Relaxed structures: P42/mnm IrO2(110) on R-3 Mo3Te4(10-11)

5 cells of IrO2(110) on 2 of Mo3Te4(10-11), with [1-11] along [1-10-1]; the film is strained by +2.8% and −1.5% in the plane and +0.4% along its normal. The learned potential PET-MAD placed the film on the substrate, for up to three pairs of terminations. DFT then relaxed up to 6 Å on each side of the interface, with the rest of the substrate held and the rest of the film rigid, and the same atoms of each slab alone.

The interface (40 Ir, 24 Mo, 80 O and 32 Te atoms), relaxed in r2SCAN+rVV10:
176
Lattice="7.114 0 0 -0.62 14.2145 0 0 0 40.32" pbc="T T F"
Te 1.167 3.732 7.405
Te 0.856 10.839 7.405
Te 4.827 5.024 8.081
Te 4.517 12.132 8.081
Te 2.121 0.279 8.377
Mo 3.475 2.688 8.411
Te 1.811 7.386 8.377
Mo 3.165 9.795 8.411
Te 5.711 1.329 9.244
Te 5.401 8.436 9.244
Mo 2.496 4.835 9.559
Mo 2.186 11.943 9.559
Mo 1.144 2.504 9.85
Mo 0.835 9.611 9.85
Mo 4.728 3.69 10.473
Mo 4.418 10.797 10.473
Mo 3.352 1.299 10.72
Mo 3.042 8.406 10.72
Te 0.175 4.846 11.018
Te -0.135 11.954 11.018
Te 3.727 5.874 11.864
Te 3.417 12.981 11.864
Mo 2.414 3.473 11.97
Mo 2.104 10.58 11.97
Te 1.057 1.104 12.193
Te 0.747 8.211 12.193
Te 4.814 2.337 12.85
Te 4.504 9.444 12.85
Te 1.37 4.123 14.525
Te 1.06 11.23 14.525
Te 5.006 5.339 15.217
Te 4.859 12.509 15.193
Mo 3.538 10.109 15.426
Mo 3.708 2.991 15.505
Te 2.204 7.712 15.492
Te 2.4 0.603 15.607
Te 5.805 8.757 16.244
Te 5.978 1.726 16.462
Mo 2.514 12.284 16.578
Mo 2.708 5.173 16.695
Mo 1.233 9.918 16.825
Mo 1.421 2.815 16.993
Mo 4.858 11.086 17.532
Mo 4.878 4.089 17.64
Mo 3.495 8.648 17.767
Mo 3.652 1.531 17.889
Te 0.317 5.263 17.948
Te 0.321 12.187 18.277
Te 3.813 13.217 18.899
Mo 2.565 10.793 19.042
Te 1.041 8.504 19.074
Mo 2.196 3.95 19.308
Te 3.911 6.135 19.316
Te 1.555 1.248 19.509
Te 5.273 9.451 19.626
Te 4.708 2.82 19.888
O 0.831 4.652 20.913
O 6.336 1.975 20.994
O 1.95 7.602 21.031
O 3 10.559 21.003
O 4.535 13.296 21.027
O 6.515 7.133 22.036
Ir 2.111 0.575 22.139
Ir 3.49 3.39 22.12
Ir 4.723 6.252 22.141
O 0.65 9.991 22.104
O 1.968 12.835 22.083
Ir 5.697 0.549 22.247
O 3.928 1.408 22.214
Ir -0.05 3.397 22.227
O 5.3 4.326 22.164
Ir 1.2 6.223 22.186
Ir 2.417 9.082 22.247
Ir 5.957 9.108 22.155
Ir 0.188 11.941 22.219
Ir 3.731 11.947 22.241
O -0.279 13.883 22.185
O 1.69 2.508 22.289
O 2.973 5.342 22.261
O 4.189 8.191 22.271
O 5.5 11.066 22.271
O 0.565 4.823 23.428
O 1.757 7.662 23.443
O 6.327 2.005 23.451
O 3.054 10.531 23.455
O 4.425 13.338 23.454
O 2.206 0.515 24.142
O 3.457 3.399 24.142
O 4.813 6.22 24.129
O 6.125 9.036 24.139
O 0.283 11.898 24.145
O 6.853 0.022 25.355
O 4.591 1.075 25.386
Ir 2.817 1.967 25.357
Ir 6.37 1.973 25.378
O 1.039 2.859 25.361
O 5.89 3.921 25.378
Ir 0.558 4.809 25.371
Ir 4.115 4.808 25.357
O 2.339 5.703 25.37
O 0.072 6.754 25.387
Ir 1.847 7.649 25.375
Ir 5.415 7.65 25.36
O 3.635 8.543 25.35
O 1.368 9.596 25.389
Ir -0.408 10.486 25.363
Ir 3.144 10.494 25.38
O 4.928 11.384 25.358
O 2.671 12.444 25.391
Ir 0.899 13.342 25.364
Ir 4.449 13.338 25.381
O 2.163 0.544 26.587
O 3.462 3.387 26.587
O 4.761 6.23 26.587
O 6.06 9.073 26.587
O 0.245 11.916 26.587
O 6.367 1.969 27.319
O 0.551 4.812 27.319
O 1.85 7.655 27.319
O 3.149 10.498 27.319
O 4.448 13.34 27.319
Ir 5.717 0.547 28.549
Ir -0.098 3.39 28.549
Ir 1.201 6.233 28.549
Ir 2.499 9.075 28.549
Ir 3.798 11.918 28.549
Ir 2.161 0.549 28.553
O 3.944 1.434 28.56
O 1.675 2.505 28.553
Ir 3.46 3.392 28.553
O 5.243 4.277 28.56
O 2.974 5.348 28.553
Ir 4.759 6.235 28.553
O 6.542 7.12 28.56
O 4.273 8.191 28.553
Ir 6.058 9.078 28.553
O 0.727 9.963 28.56
O 5.572 11.034 28.553
Ir 0.243 11.921 28.553
O 2.025 12.805 28.56
O -0.243 13.877 28.553
O 6.366 1.969 29.758
O 0.551 4.812 29.758
O 1.849 7.655 29.758
O 3.148 10.498 29.758
O 4.447 13.341 29.758
O 2.156 0.552 30.501
O 3.455 3.395 30.501
O 4.754 6.238 30.501
O 6.052 9.081 30.501
O 0.237 11.924 30.501
Ir 6.356 1.976 31.672
Ir 0.541 4.819 31.672
Ir 1.84 7.662 31.672
Ir 3.139 10.505 31.672
Ir 4.438 13.347 31.672
O 6.831 0.025 31.803
O 4.581 1.083 31.812
Ir 2.8 1.977 31.763
O 1.016 2.868 31.803
O 5.88 3.926 31.812
Ir 4.099 4.82 31.763
O 2.315 5.711 31.803
O 0.064 6.769 31.812
Ir 5.398 7.663 31.763
O 3.614 8.554 31.803
O 1.363 9.611 31.812
Ir -0.417 10.506 31.763
O 4.912 11.397 31.803
O 2.662 12.454 31.812
Ir 0.882 13.349 31.763
O 2.133 0.563 32.919
O 3.432 3.406 32.919
O 4.731 6.249 32.919
O 6.03 9.091 32.919
O 0.214 11.934 32.919

The strained slab of P42/mnm IrO2(110) alone (40 Ir and 80 O atoms), relaxed in r2SCAN+rVV10:
120
Lattice="7.114 0 0 -0.62 14.2145 0 0 0 25.6" pbc="T T F"
O 6.365 1.977 6.846
O 0.55 4.82 6.847
O 1.849 7.663 6.846
O 3.148 10.506 6.846
O 4.446 13.349 6.847
Ir 5.718 0.555 8.019
O 3.938 1.448 7.995
O 1.682 2.504 7.994
Ir -0.098 3.398 8.019
O 5.236 4.291 7.994
O 2.981 5.347 7.994
Ir 1.201 6.241 8.019
O 6.535 7.134 7.995
O 4.28 8.189 7.994
Ir 2.5 9.083 8.019
O 0.72 9.977 7.995
O 5.579 11.032 7.994
Ir 3.799 11.926 8.019
O 2.019 12.82 7.995
O -0.236 13.875 7.994
Ir 2.161 0.555 8.097
Ir 3.46 3.398 8.097
Ir 4.758 6.24 8.097
Ir 6.057 9.083 8.097
Ir 0.242 11.926 8.097
O 6.368 1.976 9.26
O 0.553 4.819 9.26
O 1.852 7.661 9.26
O 3.15 10.504 9.26
O 4.449 13.347 9.26
O 2.158 0.555 10.003
O 3.457 3.398 10.003
O 4.756 6.241 10.003
O 6.055 9.084 10.003
O 0.24 11.926 10.003
O 6.85 0.028 11.203
O 4.589 1.079 11.202
Ir 2.812 1.974 11.215
Ir 6.369 1.975 11.204
O 1.035 2.87 11.204
O 5.888 3.923 11.202
Ir 0.554 4.818 11.204
Ir 4.11 4.817 11.215
O 2.334 5.713 11.204
O 0.072 6.765 11.202
Ir 1.853 7.661 11.204
Ir 5.409 7.66 11.215
O 3.633 8.556 11.203
O 1.371 9.608 11.202
Ir -0.406 10.503 11.215
Ir 3.151 10.504 11.204
O 4.931 11.399 11.204
O 2.67 12.451 11.202
Ir 0.893 13.346 11.215
Ir 4.45 13.346 11.203
O 2.165 0.551 12.433
O 3.464 3.394 12.433
O 4.763 6.237 12.433
O 6.061 9.08 12.433
O 0.246 11.923 12.433
O 6.368 1.976 13.165
O 0.553 4.819 13.165
O 1.852 7.662 13.165
O 3.151 10.504 13.165
O 4.45 13.347 13.165
Ir 2.163 0.556 14.399
Ir 5.719 0.554 14.395
O 3.946 1.441 14.406
O 1.677 2.512 14.399
Ir -0.096 3.397 14.395
Ir 3.462 3.399 14.399
O 5.245 4.284 14.406
O 2.976 5.355 14.399
Ir 1.202 6.239 14.395
Ir 4.761 6.242 14.399
O 6.544 7.127 14.406
O 4.275 8.198 14.399
Ir 2.501 9.082 14.395
Ir 6.059 9.085 14.399
O 0.728 9.969 14.406
O 5.574 11.041 14.399
Ir 0.244 11.928 14.399
Ir 3.8 11.925 14.395
O 2.027 12.812 14.406
O -0.242 13.884 14.399
O 6.368 1.976 15.604
O 0.552 4.819 15.604
O 1.851 7.662 15.604
O 3.15 10.505 15.604
O 4.449 13.348 15.604
O 2.158 0.559 16.347
O 3.457 3.402 16.347
O 4.755 6.245 16.347
O 6.054 9.088 16.347
O 0.239 11.931 16.347
Ir 6.358 1.983 17.518
Ir 0.543 4.826 17.518
Ir 1.842 7.669 17.518
Ir 3.14 10.511 17.518
Ir 4.439 13.354 17.518
O 6.833 0.032 17.649
Ir 2.802 1.984 17.609
O 1.018 2.875 17.649
Ir 4.101 4.827 17.609
O 2.317 5.718 17.649
Ir 5.4 7.67 17.609
O 3.615 8.561 17.649
Ir -0.415 10.513 17.609
O 4.914 11.404 17.649
Ir 0.883 13.356 17.609
O 4.582 1.09 17.658
O 5.881 3.933 17.658
O 0.066 6.775 17.658
O 1.365 9.618 17.658
O 2.664 12.461 17.658
O 2.135 0.57 18.765
O 3.434 3.413 18.765
O 4.733 6.255 18.765
O 6.031 9.098 18.765
O 0.216 11.941 18.765
